Relaxed structures from a DFT study of the reaction TiCl4 → TiCl3* + Cl* (dissociative adsorption) on Mo(110), with half a layer of O in threefold hollows (2×1)

They can include metastable forms and reference structures, such as a clean host or a free molecule. Learned potentials proposed many of the starting structures, and made any amorphous part.

A slab (Cl4Mo64O8Ti), relaxed in r2SCAN+rVV10 with the first 32 atoms held:
77
Lattice="10.8912 0 0 -3.6304 10.2683 0 0 0 27.5" pbc="T T F"
Mo 0.908 1.284 6
Mo 3.63 1.284 6
Mo 6.353 1.284 6
Mo 9.076 1.284 6
Mo 0 3.851 6
Mo 2.723 3.851 6
Mo 5.446 3.851 6
Mo 8.168 3.851 6
Mo -0.908 6.418 6
Mo 1.815 6.418 6
Mo 4.538 6.418 6
Mo 7.261 6.418 6
Mo -1.815 8.985 6
Mo 0.908 8.985 6
Mo 3.63 8.985 6
Mo 6.353 8.985 6
Mo 0 0 8.223
Mo 2.723 0 8.223
Mo 5.446 0 8.223
Mo 8.168 0 8.223
Mo -0.908 2.567 8.223
Mo 1.815 2.567 8.223
Mo 4.538 2.567 8.223
Mo 7.261 2.567 8.223
Mo -1.815 5.134 8.223
Mo 0.908 5.134 8.223
Mo 3.63 5.134 8.223
Mo 6.353 5.134 8.223
Mo -2.723 7.701 8.223
Mo 0 7.701 8.223
Mo 2.723 7.701 8.223
Mo 5.446 7.701 8.223
Mo 3.62 1.295 10.42
Mo 9.069 1.3 10.447
Mo 2.727 3.871 10.42
Mo 8.157 3.863 10.424
Mo 1.793 6.44 10.419
Mo 7.246 6.439 10.433
Mo 0.887 8.993 10.422
Mo 6.34 8.999 10.443
Mo 0.89 1.292 10.494
Mo 6.333 1.304 10.477
Mo -0.003 3.868 10.477
Mo 5.441 3.862 10.491
Mo -0.916 6.425 10.485
Mo 4.533 6.43 10.481
Mo -1.834 9.001 10.495
Mo 3.624 8.987 10.479
Mo 5.295 0.088 12.614
Mo 1.831 2.559 12.578
Mo 3.52 5.243 12.61
Mo 8.982 5.178 12.632
Mo 2.603 7.766 12.632
Mo 8.049 7.798 12.645
Mo 10.766 0.021 12.708
Mo 7.242 2.542 12.663
Mo 4.418 2.62 12.73
Mo 9.803 2.634 12.673
Mo 0.915 5.098 12.677
Mo 6.381 5.109 12.687
Mo 0.013 7.653 12.7
Mo 5.454 7.672 12.699
Mo -0.88 10.229 12.68
Mo 4.509 10.222 12.669
O 6.721 0.904 13.785
O 5.921 3.511 13.829
O -0.509 6.026 13.811
O 4.945 6.044 13.802
O -1.404 8.611 13.813
O 3.996 8.592 13.81
O 1.415 0.966 13.879
O 0.533 3.421 13.905
Cl 9.683 1.116 14.818
Cl 3.331 3.027 15.13
Ti 1.136 2.185 15.464
Cl 1.636 0.528 16.837
Cl 0.189 3.594 16.876

A slab (Cl4Mo64O8Ti), relaxed in r2SCAN+rVV10 with the first 32 atoms held:
77
Lattice="10.8912 0 0 -3.6304 10.2683 0 0 0 27.5" pbc="T T F"
Mo 0.908 1.284 6
Mo 3.63 1.284 6
Mo 6.353 1.284 6
Mo 9.076 1.284 6
Mo 0 3.851 6
Mo 2.723 3.851 6
Mo 5.446 3.851 6
Mo 8.168 3.851 6
Mo -0.908 6.418 6
Mo 1.815 6.418 6
Mo 4.538 6.418 6
Mo 7.261 6.418 6
Mo -1.815 8.985 6
Mo 0.908 8.985 6
Mo 3.63 8.985 6
Mo 6.353 8.985 6
Mo 0 0 8.223
Mo 2.723 0 8.223
Mo 5.446 0 8.223
Mo 8.168 0 8.223
Mo -0.908 2.567 8.223
Mo 1.815 2.567 8.223
Mo 4.538 2.567 8.223
Mo 7.261 2.567 8.223
Mo -1.815 5.134 8.223
Mo 0.908 5.134 8.223
Mo 3.63 5.134 8.223
Mo 6.353 5.134 8.223
Mo -2.723 7.701 8.223
Mo 0 7.701 8.223
Mo 2.723 7.701 8.223
Mo 5.446 7.701 8.223
Mo 3.616 1.305 10.432
Mo 9.054 1.306 10.418
Mo 2.709 3.865 10.444
Mo 8.147 3.86 10.422
Mo 1.809 6.433 10.447
Mo 7.251 6.43 10.419
Mo 0.897 8.997 10.423
Mo 6.358 9.005 10.419
Mo 0.902 1.295 10.48
Mo 6.345 1.291 10.483
Mo -0.007 3.854 10.478
Mo 5.427 3.867 10.495
Mo -0.927 6.439 10.477
Mo 4.52 6.427 10.494
Mo -1.819 8.994 10.489
Mo 3.627 9.002 10.474
Mo 5.352 0.044 12.629
Mo 10.782 0.109 12.608
Mo 9.865 2.636 12.63
Mo 4.42 2.665 12.646
Mo 8.928 5.22 12.614
Mo 5.46 7.691 12.576
Mo 1.824 2.539 12.698
Mo 7.274 2.52 12.699
Mo 0.88 5.09 12.67
Mo 6.383 5.097 12.68
Mo 3.507 5.156 12.708
Mo -0.02 7.678 12.662
Mo 2.542 7.769 12.672
Mo 8.046 7.754 12.729
Mo -0.88 10.243 12.685
Mo 4.545 10.233 12.675
O 1.314 0.91 13.8
O 6.753 0.893 13.81
O 0.369 3.459 13.81
O 5.857 3.48 13.812
O -0.54 6.04 13.784
O -1.339 8.647 13.828
O 5.049 6.102 13.879
O 4.166 8.555 13.906
Cl 2.421 6.258 14.815
Cl 6.968 8.154 15.137
Ti 4.772 7.325 15.466
Cl 5.251 5.666 16.843
Cl 3.834 8.74 16.877

A slab (Cl4Mo64O8Ti), relaxed in r2SCAN+rVV10 with the first 32 atoms held:
77
Lattice="10.8912 0 0 -3.6304 10.2683 0 0 0 27.5" pbc="T T F"
Mo 0.908 1.284 6
Mo 3.63 1.284 6
Mo 6.353 1.284 6
Mo 9.076 1.284 6
Mo 0 3.851 6
Mo 2.723 3.851 6
Mo 5.446 3.851 6
Mo 8.168 3.851 6
Mo -0.908 6.418 6
Mo 1.815 6.418 6
Mo 4.538 6.418 6
Mo 7.261 6.418 6
Mo -1.815 8.985 6
Mo 0.908 8.985 6
Mo 3.63 8.985 6
Mo 6.353 8.985 6
Mo 0 0 8.223
Mo 2.723 0 8.223
Mo 5.446 0 8.223
Mo 8.168 0 8.223
Mo -0.908 2.567 8.223
Mo 1.815 2.567 8.223
Mo 4.538 2.567 8.223
Mo 7.261 2.567 8.223
Mo -1.815 5.134 8.223
Mo 0.908 5.134 8.223
Mo 3.63 5.134 8.223
Mo 6.353 5.134 8.223
Mo -2.723 7.701 8.223
Mo 0 7.701 8.223
Mo 2.723 7.701 8.223
Mo 5.446 7.701 8.223
Mo 9.066 1.301 10.398
Mo 2.714 3.846 10.449
Mo 8.147 3.87 10.416
Mo 1.814 6.421 10.429
Mo 7.219 6.432 10.424
Mo 0.897 8.998 10.433
Mo 6.338 8.997 10.402
Mo 0.911 1.272 10.46
Mo 3.626 1.291 10.477
Mo 6.343 1.304 10.49
Mo 0.005 3.854 10.47
Mo 5.417 3.864 10.511
Mo -0.913 6.418 10.467
Mo 4.522 6.44 10.488
Mo -1.817 8.978 10.46
Mo 3.634 8.997 10.497
Mo 10.836 0.131 12.582
Mo 9.883 2.657 12.599
Mo 8.938 5.203 12.614
Mo 8.023 7.799 12.599
Mo 4.609 10.26 12.61
Mo 7.3 2.539 12.659
Mo 1.819 2.553 12.724
Mo 4.479 2.614 12.71
Mo 0.873 5.084 12.655
Mo 6.355 5.116 12.685
Mo 3.491 5.185 12.672
Mo -0.015 7.646 12.662
Mo 2.524 7.703 12.677
Mo -0.865 10.258 12.735
Mo 1.791 10.25 12.69
Mo 5.506 7.725 12.753
O 1.297 0.884 13.831
O 0.338 3.487 13.799
O 5.996 3.487 13.823
O -0.542 6.027 13.778
O 4.973 6.102 13.818
O -1.444 8.537 13.776
O 6.95 0.888 13.962
O 4.863 8.971 14.331
Cl 3.215 3.55 14.659
Cl 4.245 0.272 14.872
Ti 3.342 9.572 15.067
Cl 2.31 7.458 15.163
Cl 3.49 10.23 17.175

A slab (Cl4Mo64O8Ti), relaxed in r2SCAN+rVV10 with the first 32 atoms held:
77
Lattice="10.8912 0 0 -3.6304 10.2683 0 0 0 27.5" pbc="T T F"
Mo 0.908 1.284 6
Mo 3.63 1.284 6
Mo 6.353 1.284 6
Mo 9.076 1.284 6
Mo 0 3.851 6
Mo 2.723 3.851 6
Mo 5.446 3.851 6
Mo 8.168 3.851 6
Mo -0.908 6.418 6
Mo 1.815 6.418 6
Mo 4.538 6.418 6
Mo 7.261 6.418 6
Mo -1.815 8.985 6
Mo 0.908 8.985 6
Mo 3.63 8.985 6
Mo 6.353 8.985 6
Mo 0 0 8.223
Mo 2.723 0 8.223
Mo 5.446 0 8.223
Mo 8.168 0 8.223
Mo -0.908 2.567 8.223
Mo 1.815 2.567 8.223
Mo 4.538 2.567 8.223
Mo 7.261 2.567 8.223
Mo -1.815 5.134 8.223
Mo 0.908 5.134 8.223
Mo 3.63 5.134 8.223
Mo 6.353 5.134 8.223
Mo -2.723 7.701 8.223
Mo 0 7.701 8.223
Mo 2.723 7.701 8.223
Mo 5.446 7.701 8.223
Mo 9.069 1.303 10.396
Mo 8.148 3.869 10.41
Mo 1.816 6.432 10.45
Mo 7.233 6.432 10.419
Mo 6.336 8.999 10.403
Mo 0.906 1.272 10.457
Mo 3.614 1.296 10.454
Mo 6.345 1.306 10.478
Mo 0.006 3.857 10.472
Mo 2.714 3.855 10.451
Mo 5.418 3.863 10.505
Mo -0.911 6.419 10.475
Mo 4.521 6.451 10.492
Mo -1.813 8.979 10.473
Mo 0.902 8.992 10.451
Mo 3.622 9.008 10.498
Mo 5.335 0.056 12.65
Mo 10.797 0.109 12.597
Mo 9.875 2.644 12.598
Mo 8.934 5.192 12.611
Mo 8.024 7.785 12.613
Mo 4.609 10.242 12.635
Mo 7.285 2.518 12.653
Mo 1.81 2.551 12.714
Mo 4.48 2.62 12.697
Mo 0.867 5.097 12.658
Mo 6.364 5.093 12.682
Mo 3.489 5.192 12.685
Mo -0.022 7.647 12.689
Mo 2.556 7.701 12.741
Mo 5.474 7.658 12.694
Mo -0.905 10.241 12.71
O 1.288 0.882 13.826
O 0.337 3.485 13.788
O 5.99 3.473 13.822
O -0.564 6.014 13.788
O 4.996 6.058 13.823
O -1.457 8.564 13.792
O 6.953 0.883 13.971
O 4.292 8.682 14.051
Cl 3.213 3.538 14.651
Cl 4.324 0.292 14.993
Ti 3.014 9.611 15.048
Cl 1.878 7.486 15.159
Cl 3.579 10.137 17.12

A slab (Cl4Mo64O8Ti), relaxed in r2SCAN+rVV10 with the first 32 atoms held:
77
Lattice="10.8912 0 0 -3.6304 10.2683 0 0 0 27.5" pbc="T T F"
Mo 0.908 1.284 6
Mo 3.63 1.284 6
Mo 6.353 1.284 6
Mo 9.076 1.284 6
Mo 0 3.851 6
Mo 2.723 3.851 6
Mo 5.446 3.851 6
Mo 8.168 3.851 6
Mo -0.908 6.418 6
Mo 1.815 6.418 6
Mo 4.538 6.418 6
Mo 7.261 6.418 6
Mo -1.815 8.985 6
Mo 0.908 8.985 6
Mo 3.63 8.985 6
Mo 6.353 8.985 6
Mo 0 0 8.223
Mo 2.723 0 8.223
Mo 5.446 0 8.223
Mo 8.168 0 8.223
Mo -0.908 2.567 8.223
Mo 1.815 2.567 8.223
Mo 4.538 2.567 8.223
Mo 7.261 2.567 8.223
Mo -1.815 5.134 8.223
Mo 0.908 5.134 8.223
Mo 3.63 5.134 8.223
Mo 6.353 5.134 8.223
Mo -2.723 7.701 8.223
Mo 0 7.701 8.223
Mo 2.723 7.701 8.223
Mo 5.446 7.701 8.223
Mo 3.62 1.3 10.426
Mo 9.058 1.297 10.417
Mo 2.719 3.87 10.44
Mo 8.146 3.867 10.424
Mo 1.809 6.417 10.429
Mo 7.244 6.427 10.427
Mo 0.897 8.997 10.424
Mo 6.358 9.006 10.439
Mo 0.909 1.301 10.476
Mo 6.337 1.298 10.48
Mo -0.006 3.851 10.474
Mo 5.428 3.872 10.501
Mo -0.918 6.411 10.465
Mo 4.53 6.43 10.484
Mo -1.82 8.993 10.487
Mo 3.631 9.006 10.466
Mo 4.426 2.621 12.643
Mo 9.867 2.588 12.623
Mo 8.938 5.249 12.622
Mo 5.484 7.71 12.648
Mo 2.65 7.757 12.613
Mo 4.486 10.262 12.643
Mo 5.295 0.068 12.671
Mo 10.728 0.114 12.681
Mo 1.818 2.509 12.67
Mo 7.266 2.539 12.69
Mo 0.9 5.072 12.691
Mo 6.366 5.107 12.709
Mo 3.457 5.169 12.711
Mo 0.03 7.675 12.669
Mo 8.121 7.72 12.677
Mo -0.914 10.247 12.655
O 1.36 0.928 13.819
O 6.775 0.943 13.813
O 0.341 3.42 13.787
O 5.833 3.472 13.812
O -0.513 6 13.799
O -1.326 8.621 13.782
O 4.138 8.612 13.918
O 5.18 6.093 14.093
Cl 6.93 8.649 14.644
Cl 1.473 8.439 14.748
Ti 3.915 7.061 15.014
Cl 2.525 5.137 15.105
Cl 4.153 7.624 17.146

A slab (Cl4Mo64O8Ti), relaxed in r2SCAN+rVV10 with the first 32 atoms held:
77
Lattice="10.8912 0 0 -3.6304 10.2683 0 0 0 27.5" pbc="T T F"
Mo 0.908 1.284 6
Mo 3.63 1.284 6
Mo 6.353 1.284 6
Mo 9.076 1.284 6
Mo 0 3.851 6
Mo 2.723 3.851 6
Mo 5.446 3.851 6
Mo 8.168 3.851 6
Mo -0.908 6.418 6
Mo 1.815 6.418 6
Mo 4.538 6.418 6
Mo 7.261 6.418 6
Mo -1.815 8.985 6
Mo 0.908 8.985 6
Mo 3.63 8.985 6
Mo 6.353 8.985 6
Mo 0 0 8.223
Mo 2.723 0 8.223
Mo 5.446 0 8.223
Mo 8.168 0 8.223
Mo -0.908 2.567 8.223
Mo 1.815 2.567 8.223
Mo 4.538 2.567 8.223
Mo 7.261 2.567 8.223
Mo -1.815 5.134 8.223
Mo 0.908 5.134 8.223
Mo 3.63 5.134 8.223
Mo 6.353 5.134 8.223
Mo -2.723 7.701 8.223
Mo 0 7.701 8.223
Mo 2.723 7.701 8.223
Mo 5.446 7.701 8.223
Mo 3.622 1.295 10.431
Mo 9.042 1.297 10.421
Mo -0.006 3.84 10.45
Mo 2.715 3.863 10.421
Mo 8.16 3.859 10.41
Mo 1.818 6.417 10.435
Mo 7.24 6.447 10.43
Mo 0.898 8.982 10.418
Mo 0.902 1.295 10.468
Mo 6.332 1.294 10.484
Mo 5.446 3.859 10.491
Mo -0.911 6.427 10.473
Mo 4.52 6.422 10.48
Mo -1.83 9.001 10.501
Mo 3.624 8.997 10.483
Mo 6.339 9.002 10.463
Mo 5.334 0.047 12.622
Mo 9.859 2.627 12.601
Mo 6.405 5.137 12.586
Mo 9.005 5.273 12.583
Mo 0.02 7.677 12.647
Mo 8.12 0.023 12.675
Mo 10.733 0.095 12.68
Mo 1.813 2.516 12.661
Mo 4.343 2.62 12.692
Mo 0.938 5.107 12.684
Mo 3.623 5.125 12.677
Mo 2.587 7.748 12.667
Mo 5.435 7.739 12.716
Mo 8.117 7.747 12.692
Mo -0.894 10.206 12.667
Mo 7.318 2.619 12.752
O 1.355 0.916 13.799
O 6.685 0.989 13.803
O 0.379 3.413 13.779
O -0.5 6.039 13.784
O -1.294 8.609 13.829
O 4.008 8.691 13.804
O 5.118 6.002 13.953
O 6.822 3.892 14.356
Cl 6.87 8.614 14.639
Cl 2.366 5.953 14.671
Ti 5.283 4.44 15.066
Cl 4.14 2.413 15.206
Cl 5.355 5.189 17.149
